Relaxed surfaces of SbMn3Ni12 (Im-3m)

Miller indices refer to the conventional cell with roughly a = 7.2 Å. A slab's termination, or an adsorbate's site, needn't be the most stable one. Unless it was free, the lattice is the bulk crystal's, which may come from another functional.

A (111) slab (15 Mn, 60 Ni and 5 Sb atoms, net moment 83.9 μB), relaxed in RPBE:
80
Lattice="10.3192 0 0 5.1596 8.9367 0 0 0 22.7754" pbc="T T F"
Sb 0 0 6.877
Mn 7.745 4.472 7.137
Mn 12.893 4.472 7.137
Mn 10.319 8.93 7.137
Ni 3.846 2.221 7.219
Ni 6.473 2.221 7.219
Ni 9.017 2.259 7.246
Ni 11.621 2.259 7.246
Ni 5.16 4.496 7.219
Ni 6.465 6.68 7.246
Ni 14.174 6.68 7.246
Ni 7.767 8.935 7.246
Ni 12.872 8.935 7.246
Ni 10.319 4.477 7.258
Ni 9.037 6.698 7.258
Ni 11.602 6.698 7.258
Ni 1.279 0.738 9.295
Ni 3.848 0.699 9.286
Ni 6.471 0.699 9.286
Ni 9.04 0.738 9.295
Ni 2.529 2.983 9.286
Sb 5.16 2.979 9.3
Ni 7.79 2.983 9.286
Mn 10.319 2.978 9.286
Ni 8.998 5.195 9.25
Ni 11.64 5.195 9.25
Ni 3.841 5.255 9.286
Ni 6.478 5.255 9.286
Mn 7.739 7.448 9.286
Mn 12.9 7.448 9.286
Ni 5.16 7.46 9.295
Ni 10.319 7.483 9.25
Mn 2.58 1.489 11.388
Ni 5.16 1.463 11.424
Mn 7.739 1.489 11.388
Ni 10.319 1.516 11.352
Ni 3.847 3.737 11.424
Ni 6.473 3.737 11.424
Ni 9.01 3.689 11.388
Ni 11.629 3.689 11.388
Mn 5.16 5.958 11.388
Ni 7.7 5.958 11.388
Sb 10.319 5.958 11.388
Ni 12.939 5.958 11.388
Ni 6.473 8.179 11.352
Ni 9.01 8.226 11.388
Ni 11.629 8.226 11.388
Ni 14.166 8.179 11.352
Sb 0 0 13.476
Mn 5.16 0.001 13.489
Ni 3.881 2.24 13.481
Ni 6.439 2.24 13.481
Ni 9.007 2.28 13.489
Ni 11.631 2.28 13.489
Ni 10.319 4.432 13.525
Mn 2.581 4.468 13.489
Ni 5.16 4.456 13.481
Mn 7.739 4.468 13.489
Ni 6.478 6.661 13.489
Ni 8.998 6.721 13.525
Ni 11.64 6.721 13.525
Ni 14.16 6.661 13.489
Ni 7.79 8.933 13.489
Ni 12.849 8.933 13.489
Ni 3.858 0.72 15.53
Ni 6.461 0.72 15.53
Ni 2.553 2.981 15.53
Ni 7.767 2.981 15.53
Ni 3.854 5.236 15.53
Ni 6.465 5.236 15.53
Ni 9.037 5.217 15.518
Ni 11.602 5.217 15.518
Ni 10.319 7.439 15.518
Ni 1.314 0.758 15.557
Ni 9.006 0.758 15.557
Mn 10.319 2.986 15.639
Ni 5.16 7.42 15.557
Mn 7.745 7.444 15.639
Mn 12.893 7.444 15.639
Sb 5.16 2.979 15.898

A (111) slab with H added as an adsorbate (1 H, 15 Mn, 60 Ni and 5 Sb atoms, net moment 82.3 μB), relaxed in RPBE with the first 48 atoms held:
81
Lattice="10.3192 0 0 5.1596 8.9367 0 0 0 22.7754" pbc="T T F"
Sb 0 0 5.627
Mn 7.745 4.472 5.887
Mn 12.893 4.472 5.887
Mn 10.319 8.93 5.887
Ni 3.846 2.221 5.969
Ni 6.473 2.221 5.969
Ni 9.017 2.259 5.996
Ni 11.621 2.259 5.996
Ni 5.16 4.496 5.969
Ni 10.319 4.477 6.008
Ni 6.465 6.68 5.996
Ni 9.037 6.698 6.008
Ni 11.602 6.698 6.008
Ni 14.174 6.68 5.996
Ni 7.767 8.935 5.996
Ni 12.872 8.935 5.996
Ni 1.279 0.738 8.045
Ni 3.848 0.699 8.036
Ni 6.471 0.699 8.036
Ni 9.04 0.738 8.045
Ni 2.529 2.983 8.036
Sb 5.16 2.979 8.05
Ni 7.79 2.983 8.036
Mn 10.319 2.978 8.036
Ni 8.998 5.195 8
Ni 11.64 5.195 8
Ni 3.841 5.255 8.036
Ni 6.478 5.255 8.036
Mn 7.739 7.448 8.036
Mn 12.9 7.448 8.036
Ni 5.16 7.46 8.045
Ni 10.319 7.483 8
Mn 2.58 1.489 10.138
Mn 7.739 1.489 10.138
Ni 10.319 1.516 10.102
Ni 9.01 3.689 10.138
Ni 11.629 3.689 10.138
Mn 5.16 5.958 10.138
Ni 7.7 5.958 10.138
Sb 10.319 5.958 10.138
Ni 12.939 5.958 10.138
Ni 6.473 8.179 10.102
Ni 9.01 8.226 10.138
Ni 11.629 8.226 10.138
Ni 14.166 8.179 10.102
Ni 5.16 1.463 10.174
Ni 3.847 3.737 10.174
Ni 6.473 3.737 10.174
Sb 0 0 12.225
Ni 2.625 0 12.242
Mn 5.16 -0.001 12.24
Ni 7.694 0 12.242
Ni 3.879 2.239 12.227
Ni 6.441 2.239 12.227
Ni 1.312 2.274 12.242
Ni 9.007 2.274 12.242
Mn 2.579 4.469 12.24
Ni 5.16 4.458 12.227
Mn 7.74 4.469 12.24
Ni 3.847 6.664 12.242
Ni 6.472 6.664 12.242
Ni 10.319 4.43 12.273
Ni 8.996 6.722 12.273
Ni 11.642 6.722 12.273
Ni 1.295 0.748 14.349
Ni 3.854 0.722 14.275
Ni 6.465 0.722 14.275
Ni 9.024 0.748 14.349
Ni 2.553 2.977 14.275
Ni 7.766 2.977 14.275
Ni 3.858 5.238 14.275
Ni 6.461 5.238 14.275
Ni 9.036 5.217 14.266
Ni 11.602 5.217 14.266
Ni 5.16 7.441 14.349
Ni 10.319 7.44 14.266
Mn 10.319 3 14.386
Mn 7.757 7.437 14.386
Mn 12.881 7.437 14.386
Sb 5.16 2.979 14.624
H 0 0 15.238

A (111) slab with H added as an adsorbate (1 H, 15 Mn, 60 Ni and 5 Sb atoms, net moment 82.5 μB), relaxed in RPBE with the first 48 atoms held:
81
Lattice="10.3192 0 0 5.1596 8.9367 0 0 0 22.7754" pbc="T T F"
Sb 0 0 5.627
Mn 7.745 4.472 5.887
Mn 12.893 4.472 5.887
Mn 10.319 8.93 5.887
Ni 3.846 2.221 5.969
Ni 6.473 2.221 5.969
Ni 9.017 2.259 5.996
Ni 11.621 2.259 5.996
Ni 5.16 4.496 5.969
Ni 10.319 4.477 6.008
Ni 6.465 6.68 5.996
Ni 9.037 6.698 6.008
Ni 11.602 6.698 6.008
Ni 14.174 6.68 5.996
Ni 7.767 8.935 5.996
Ni 12.872 8.935 5.996
Ni 1.279 0.738 8.045
Ni 3.848 0.699 8.036
Ni 6.471 0.699 8.036
Ni 9.04 0.738 8.045
Ni 2.529 2.983 8.036
Sb 5.16 2.979 8.05
Ni 7.79 2.983 8.036
Mn 10.319 2.978 8.036
Ni 8.998 5.195 8
Ni 11.64 5.195 8
Ni 3.841 5.255 8.036
Ni 6.478 5.255 8.036
Mn 7.739 7.448 8.036
Mn 12.9 7.448 8.036
Ni 5.16 7.46 8.045
Ni 10.319 7.483 8
Mn 2.58 1.489 10.138
Mn 7.739 1.489 10.138
Ni 10.319 1.516 10.102
Ni 9.01 3.689 10.138
Ni 11.629 3.689 10.138
Mn 5.16 5.958 10.138
Ni 7.7 5.958 10.138
Sb 10.319 5.958 10.138
Ni 12.939 5.958 10.138
Ni 6.473 8.179 10.102
Ni 9.01 8.226 10.138
Ni 11.629 8.226 10.138
Ni 14.166 8.179 10.102
Ni 5.16 1.463 10.174
Ni 3.847 3.737 10.174
Ni 6.473 3.737 10.174
Ni 2.62 0 12.248
Mn 5.16 -0.001 12.241
Ni 7.699 0 12.248
Sb 10.319 0.003 12.233
Ni 3.878 2.239 12.227
Ni 6.441 2.239 12.227
Ni 9.005 2.278 12.231
Ni 11.633 2.278 12.231
Ni 5.16 4.455 12.229
Mn 7.741 4.468 12.238
Mn 12.898 4.468 12.238
Ni 6.476 6.662 12.239
Ni 14.162 6.662 12.239
Ni 10.319 4.427 12.279
Ni 8.998 6.721 12.274
Ni 11.641 6.721 12.274
Ni 1.311 0.749 14.342
Ni 3.855 0.722 14.276
Ni 6.464 0.722 14.276
Ni 9.008 0.749 14.342
Ni 2.561 2.987 14.272
Ni 7.759 2.987 14.272
Ni 3.852 5.231 14.276
Ni 6.467 5.231 14.276
Ni 9.039 5.211 14.267
Ni 11.599 5.211 14.267
Ni 5.16 7.397 14.308
Ni 10.319 7.436 14.267
Mn 10.319 2.984 14.391
Mn 7.751 7.438 14.387
Mn 12.888 7.438 14.387
Sb 5.16 2.976 14.637
H 10.319 1.221 15.285

A (111) slab with H added as an adsorbate (1 H, 15 Mn, 60 Ni and 5 Sb atoms, net moment 82.3 μB), relaxed in RPBE with the first 48 atoms held:
81
Lattice="10.3192 0 0 5.1596 8.9367 0 0 0 22.7754" pbc="T T F"
Sb 0 0 5.627
Mn 7.745 4.472 5.887
Mn 12.893 4.472 5.887
Mn 10.319 8.93 5.887
Ni 3.846 2.221 5.969
Ni 6.473 2.221 5.969
Ni 9.017 2.259 5.996
Ni 11.621 2.259 5.996
Ni 5.16 4.496 5.969
Ni 10.319 4.477 6.008
Ni 6.465 6.68 5.996
Ni 9.037 6.698 6.008
Ni 11.602 6.698 6.008
Ni 14.174 6.68 5.996
Ni 7.767 8.935 5.996
Ni 12.872 8.935 5.996
Ni 1.279 0.738 8.045
Ni 3.848 0.699 8.036
Ni 6.471 0.699 8.036
Ni 9.04 0.738 8.045
Ni 2.529 2.983 8.036
Sb 5.16 2.979 8.05
Ni 7.79 2.983 8.036
Mn 10.319 2.978 8.036
Ni 8.998 5.195 8
Ni 11.64 5.195 8
Ni 3.841 5.255 8.036
Ni 6.478 5.255 8.036
Mn 7.739 7.448 8.036
Mn 12.9 7.448 8.036
Ni 5.16 7.46 8.045
Ni 10.319 7.483 8
Mn 2.58 1.489 10.138
Mn 7.739 1.489 10.138
Ni 10.319 1.516 10.102
Ni 9.01 3.689 10.138
Ni 11.629 3.689 10.138
Mn 5.16 5.958 10.138
Ni 7.7 5.958 10.138
Sb 10.319 5.958 10.138
Ni 12.939 5.958 10.138
Ni 6.473 8.179 10.102
Ni 9.01 8.226 10.138
Ni 11.629 8.226 10.138
Ni 14.166 8.179 10.102
Ni 5.16 1.463 10.174
Ni 3.847 3.737 10.174
Ni 6.473 3.737 10.174
Sb 0.001 0 12.224
Mn 5.161 0.002 12.237
Ni 3.875 2.239 12.234
Ni 6.445 2.237 12.224
Ni 1.317 2.279 12.245
Ni 9.011 2.278 12.235
Mn 2.58 4.468 12.235
Ni 5.158 4.461 12.234
Mn 7.739 4.466 12.237
Ni 3.844 6.657 12.245
Ni 6.478 6.661 12.237
Ni 7.789 8.933 12.237
Ni 12.851 8.931 12.235
Ni 10.319 4.435 12.272
Ni 8.995 6.722 12.27
Ni 11.638 6.719 12.272
Ni 3.854 0.718 14.278
Ni 6.47 0.714 14.277
Ni 1.32 0.757 14.304
Ni 9.012 0.755 14.304
Ni 2.557 2.999 14.327
Ni 7.777 2.977 14.277
Ni 3.841 5.223 14.327
Ni 6.465 5.24 14.278
Ni 9.034 5.222 14.259
Ni 11.594 5.222 14.291
Ni 5.164 7.415 14.304
Ni 10.314 7.438 14.259
Mn 10.312 2.981 14.382
Mn 7.745 7.444 14.388
Mn 12.894 7.452 14.382
Sb 5.179 2.968 14.6
H 12.83 4.508 15.188

A (111) slab with CO added as an adsorbate (1 C, 15 Mn, 60 Ni, 1 O and 5 Sb atoms, net moment 81.6 μB), relaxed in RPBE with the first 48 atoms held:
82
Lattice="10.3192 0 0 5.1596 8.9367 0 0 0 22.7754" pbc="T T F"
Sb 0 0 5.627
Mn 7.745 4.472 5.887
Mn 12.893 4.472 5.887
Mn 10.319 8.93 5.887
Ni 3.846 2.221 5.969
Ni 6.473 2.221 5.969
Ni 9.017 2.259 5.996
Ni 11.621 2.259 5.996
Ni 5.16 4.496 5.969
Ni 10.319 4.477 6.008
Ni 6.465 6.68 5.996
Ni 9.037 6.698 6.008
Ni 11.602 6.698 6.008
Ni 14.174 6.68 5.996
Ni 7.767 8.935 5.996
Ni 12.872 8.935 5.996
Ni 1.279 0.738 8.045
Ni 3.848 0.699 8.036
Ni 6.471 0.699 8.036
Ni 9.04 0.738 8.045
Ni 2.529 2.983 8.036
Sb 5.16 2.979 8.05
Ni 7.79 2.983 8.036
Mn 10.319 2.978 8.036
Ni 8.998 5.195 8
Ni 11.64 5.195 8
Ni 3.841 5.255 8.036
Ni 6.478 5.255 8.036
Mn 7.739 7.448 8.036
Mn 12.9 7.448 8.036
Ni 5.16 7.46 8.045
Ni 10.319 7.483 8
Mn 2.58 1.489 10.138
Mn 7.739 1.489 10.138
Ni 10.319 1.516 10.102
Ni 9.01 3.689 10.138
Ni 11.629 3.689 10.138
Mn 5.16 5.958 10.138
Ni 7.7 5.958 10.138
Sb 10.319 5.958 10.138
Ni 12.939 5.958 10.138
Ni 6.473 8.179 10.102
Ni 9.01 8.226 10.138
Ni 11.629 8.226 10.138
Ni 14.166 8.179 10.102
Ni 5.16 1.463 10.174
Ni 3.847 3.737 10.174
Ni 6.473 3.737 10.174
Sb 0 0 12.228
Ni 2.621 0 12.244
Mn 5.159 0 12.24
Ni 7.698 0 12.244
Ni 3.877 2.239 12.227
Ni 6.441 2.239 12.227
Ni 9.009 2.27 12.244
Ni 11.629 2.27 12.243
Mn 2.579 4.469 12.24
Ni 5.159 4.46 12.227
Mn 7.739 4.469 12.24
Ni 6.47 6.667 12.244
Ni 14.167 6.667 12.243
Ni 10.319 4.431 12.269
Ni 8.996 6.721 12.269
Ni 11.641 6.722 12.269
Ni 3.856 0.724 14.277
Ni 6.462 0.725 14.277
Ni 2.555 2.978 14.276
Ni 7.763 2.978 14.277
Ni 3.858 5.235 14.276
Ni 6.46 5.235 14.277
Ni 9.034 5.216 14.262
Ni 11.604 5.216 14.262
Ni 10.319 7.442 14.262
Ni 1.292 0.746 14.386
Ni 9.024 0.748 14.384
Mn 10.319 3.017 14.381
Ni 5.16 7.445 14.386
Mn 7.773 7.428 14.381
Mn 12.866 7.428 14.381
Sb 5.159 2.979 14.634
C 0 0 15.673
O 10.309 0.006 16.871

A (111) slab with CO added as an adsorbate (1 C, 15 Mn, 60 Ni, 1 O and 5 Sb atoms, net moment 82.3 μB), relaxed in RPBE with the first 48 atoms held:
82
Lattice="10.3192 0 0 5.1596 8.9367 0 0 0 22.7754" pbc="T T F"
Sb 0 0 5.627
Mn 7.745 4.472 5.887
Mn 12.893 4.472 5.887
Mn 10.319 8.93 5.887
Ni 3.846 2.221 5.969
Ni 6.473 2.221 5.969
Ni 9.017 2.259 5.996
Ni 11.621 2.259 5.996
Ni 5.16 4.496 5.969
Ni 10.319 4.477 6.008
Ni 6.465 6.68 5.996
Ni 9.037 6.698 6.008
Ni 11.602 6.698 6.008
Ni 14.174 6.68 5.996
Ni 7.767 8.935 5.996
Ni 12.872 8.935 5.996
Ni 1.279 0.738 8.045
Ni 3.848 0.699 8.036
Ni 6.471 0.699 8.036
Ni 9.04 0.738 8.045
Ni 2.529 2.983 8.036
Sb 5.16 2.979 8.05
Ni 7.79 2.983 8.036
Mn 10.319 2.978 8.036
Ni 8.998 5.195 8
Ni 11.64 5.195 8
Ni 3.841 5.255 8.036
Ni 6.478 5.255 8.036
Mn 7.739 7.448 8.036
Mn 12.9 7.448 8.036
Ni 5.16 7.46 8.045
Ni 10.319 7.483 8
Mn 2.58 1.489 10.138
Mn 7.739 1.489 10.138
Ni 10.319 1.516 10.102
Ni 9.01 3.689 10.138
Ni 11.629 3.689 10.138
Mn 5.16 5.958 10.138
Ni 7.7 5.958 10.138
Sb 10.319 5.958 10.138
Ni 12.939 5.958 10.138
Ni 6.473 8.179 10.102
Ni 9.01 8.226 10.138
Ni 11.629 8.226 10.138
Ni 14.166 8.179 10.102
Ni 5.16 1.463 10.174
Ni 3.847 3.737 10.174
Ni 6.473 3.737 10.174
Sb 0.009 0.005 12.237
Ni 2.634 0.005 12.22
Mn 5.154 0.004 12.247
Ni 3.877 2.229 12.241
Ni 6.439 2.239 12.225
Ni 9.005 2.279 12.24
Mn 2.58 4.464 12.24
Ni 5.156 4.457 12.225
Mn 7.737 4.471 12.239
Ni 6.475 6.666 12.238
Ni 14.16 6.665 12.236
Ni 12.85 8.936 12.238
Ni 1.314 2.269 12.251
Ni 10.321 4.43 12.272
Ni 8.999 6.725 12.271
Ni 11.64 6.724 12.271
Ni 6.449 0.722 14.273
Ni 9.01 0.763 14.312
Ni 2.548 3.025 14.289
Ni 7.767 2.982 14.276
Ni 3.857 5.246 14.272
Ni 6.464 5.24 14.274
Ni 9.032 5.221 14.262
Ni 11.597 5.227 14.26
Ni 5.142 7.424 14.309
Ni 10.323 7.443 14.262
Ni 3.816 0.723 14.395
Ni 1.328 0.765 14.416
Mn 10.312 2.994 14.387
Mn 7.741 7.427 14.367
Mn 12.889 7.45 14.381
Sb 5.166 2.987 14.62
C 2.543 0.568 15.835
O 2.596 0.551 17.02
